Relaxed surfaces of SiO2 (C2/m)

Miller indices refer to the conventional cell with roughly a = 5.3 Å, b = 9.1 Å, c = 7.5 Å, beta = 103.1°. A slab's termination, or an adsorbate's site, needn't be the most stable one. Unless it was free, the lattice is the bulk crystal's, which may come from another functional.

A (001) slab (16 O and 8 Si atoms), relaxed in r2SCAN:
24
Lattice="5.2534 0 0 -2.619 4.554 0 0 0 25.2011" pbc="T T F"
O 2.704 0.001 6.86
O 1.279 2.211 6.858
O -1.347 2.345 6.86
Si 2.631 1.519 7.395
Si 0.005 3.038 7.395
O 2.63 1.519 9.007
O 0.006 3.037 9.007
Si 2.63 1.518 10.619
Si 0.005 3.036 10.619
O 2.494 0.001 11.149
O -1.243 2.162 11.149
O 1.383 2.39 11.154
O 0.48 0.83 14.047
O 3.106 1.058 14.052
O -0.631 3.22 14.052
Si 1.858 0.184 14.582
Si -0.767 1.702 14.582
O 1.857 0.183 16.194
O -0.767 1.701 16.194
Si 1.858 0.183 17.806
Si -0.768 1.702 17.806
O 3.21 0.876 18.342
O 0.584 1.009 18.343
O -0.841 3.219 18.342
